Relaxed structures from a DFT study of ring-C6 adsorbed on Si-terminated Mo3Si(110)

They can include metastable forms and reference structures, such as a clean host or a free molecule. Learned potentials proposed many of the starting structures, and made any amorphous part.

A slab (C6Mo48Si24), relaxed in rev-vdW-DF2 with the first 32 atoms held:
78
Lattice="11.9807 0 0 -3.9936 11.2955 0 0 0 22.5" pbc="T T F"
Si 5.99 0 6
Si 9.984 1.412 6
Si 1.997 2.824 6
Si 5.99 4.236 6
Si -1.997 5.648 6
Si 1.997 7.06 6
Si 5.99 8.472 6
Si -1.997 9.884 6
Mo 0.499 0.706 6.865
Mo 3.494 0.706 6.865
Mo -0.499 3.53 6.865
Mo 8.486 3.53 6.865
Mo 4.493 6.354 6.865
Mo 7.488 6.354 6.865
Mo 0.499 9.178 6.865
Mo 3.494 9.178 6.865
Mo 7.987 0.706 7.729
Mo 5.99 2.118 7.729
Mo 3.994 3.53 7.729
Mo 1.997 4.942 7.729
Mo 0 6.354 7.729
Mo -1.997 7.766 7.729
Mo 7.987 9.178 7.729
Mo 5.99 10.589 7.729
Mo 1.498 2.118 8.594
Mo 10.483 2.118 8.594
Mo 6.489 4.942 8.594
Mo 9.485 4.942 8.594
Mo 2.496 7.766 8.594
Mo 5.491 7.766 8.594
Mo -1.498 10.589 8.594
Mo 1.498 10.589 8.594
Si 4.003 1.403 9.413
Si 8.002 2.841 9.449
Si -0.012 4.241 9.413
Si 3.991 5.644 9.416
Si 7.991 7.059 9.44
Si 0.01 8.492 9.449
Si 3.992 9.888 9.44
Si 7.977 11.281 9.454
Mo 6.573 0.778 10.323
Mo 5.427 3.442 10.315
Mo 2.554 3.611 10.338
Mo 1.436 6.264 10.315
Mo -1.458 6.457 10.323
Mo 6.507 9.202 10.347
Mo 9.459 0.636 10.379
Mo -2.553 9.13 10.38
Mo 2.017 0.751 11.086
Mo 0.036 2.152 11.087
Mo 10.01 3.584 11.145
Mo 5.97 6.287 11.124
Mo 3.937 7.724 11.124
Mo 0.043 10.632 11.145
Mo 7.995 4.947 11.175
Mo 1.999 9.187 11.175
Mo 4.443 2.051 12.108
Mo 7.536 2.212 12.102
Mo 0.453 4.873 12.107
Mo 3.512 4.967 12.117
Mo -0.426 7.843 12.102
Mo 8.418 7.728 12.179
Mo 4.48 10.512 12.179
Mo 7.537 10.659 12.166
Si 6.076 0.082 12.712
Si 1.992 2.817 12.738
Si 5.932 4.157 12.695
Si -1.948 5.755 12.712
Si 1.942 6.978 12.695
Si 5.781 8.177 12.7
Si 9.933 1.658 12.785
Si -1.748 9.918 12.785
C 8.033 9.165 13.822
C 5.963 10.629 13.821
C 6.612 9.352 13.889
C 10.827 0.514 13.996
C -3.125 10.38 13.996
C 0.249 0.353 14.139

A slab (C6Mo48Si24), relaxed in rev-vdW-DF2 with the first 32 atoms held:
78
Lattice="11.9807 0 0 -3.9936 11.2955 0 0 0 22.5" pbc="T T F"
Si 5.99 0 6
Si 9.984 1.412 6
Si 1.997 2.824 6
Si 5.99 4.236 6
Si -1.997 5.648 6
Si 1.997 7.06 6
Si 5.99 8.472 6
Si -1.997 9.884 6
Mo 0.499 0.706 6.865
Mo 3.494 0.706 6.865
Mo -0.499 3.53 6.865
Mo 8.486 3.53 6.865
Mo 4.493 6.354 6.865
Mo 7.488 6.354 6.865
Mo 0.499 9.178 6.865
Mo 3.494 9.178 6.865
Mo 7.987 0.706 7.729
Mo 5.99 2.118 7.729
Mo 3.994 3.53 7.729
Mo 1.997 4.942 7.729
Mo 0 6.354 7.729
Mo -1.997 7.766 7.729
Mo 7.987 9.178 7.729
Mo 5.99 10.589 7.729
Mo 1.498 2.118 8.594
Mo 10.483 2.118 8.594
Mo 6.489 4.942 8.594
Mo 9.485 4.942 8.594
Mo 2.496 7.766 8.594
Mo 5.491 7.766 8.594
Mo -1.498 10.589 8.594
Mo 1.498 10.589 8.594
Si 0.004 0.026 9.441
Si 7.997 2.837 9.427
Si 0.016 4.244 9.447
Si 4.006 5.655 9.438
Si 7.978 7.065 9.418
Si 0.04 8.508 9.447
Si 3.968 9.89 9.428
Si 3.991 1.384 9.455
Mo 9.413 0.656 10.316
Mo 6.532 0.778 10.33
Mo 5.455 3.428 10.313
Mo 2.535 3.589 10.301
Mo -1.453 6.39 10.258
Mo -2.558 9.122 10.337
Mo 6.535 9.276 10.299
Mo 1.464 6.261 10.393
Mo 8.002 4.946 11.15
Mo 6.009 6.351 11.129
Mo 4.058 7.82 11.103
Mo 1.977 0.756 11.166
Mo -0.016 2.165 11.177
Mo 9.986 3.564 11.181
Mo 2.036 9.232 11.301
Mo -0.073 10.636 11.341
Mo 8.323 7.679 12.021
Mo -0.392 7.82 12.01
Mo 4.441 2.081 12.129
Mo 7.544 2.21 12.107
Mo 3.648 4.882 12.059
Mo 4.473 10.567 12.111
Mo 7.447 10.724 12.093
Mo 0.398 4.968 12.28
Si 6.095 0.169 12.74
Si 9.918 1.405 12.705
Si 2.015 2.934 12.719
Si 6.013 4.172 12.703
Si 6.011 8.567 12.691
Si 9.933 5.766 12.753
Si 2.514 6.824 12.772
Si -2.345 9.937 12.775
C 1.062 8.926 13.284
C -0.227 9.541 13.371
C 1.165 7.557 13.736
C 0.043 6.639 13.847
C -1.375 8.726 13.802
C -1.287 7.25 13.907
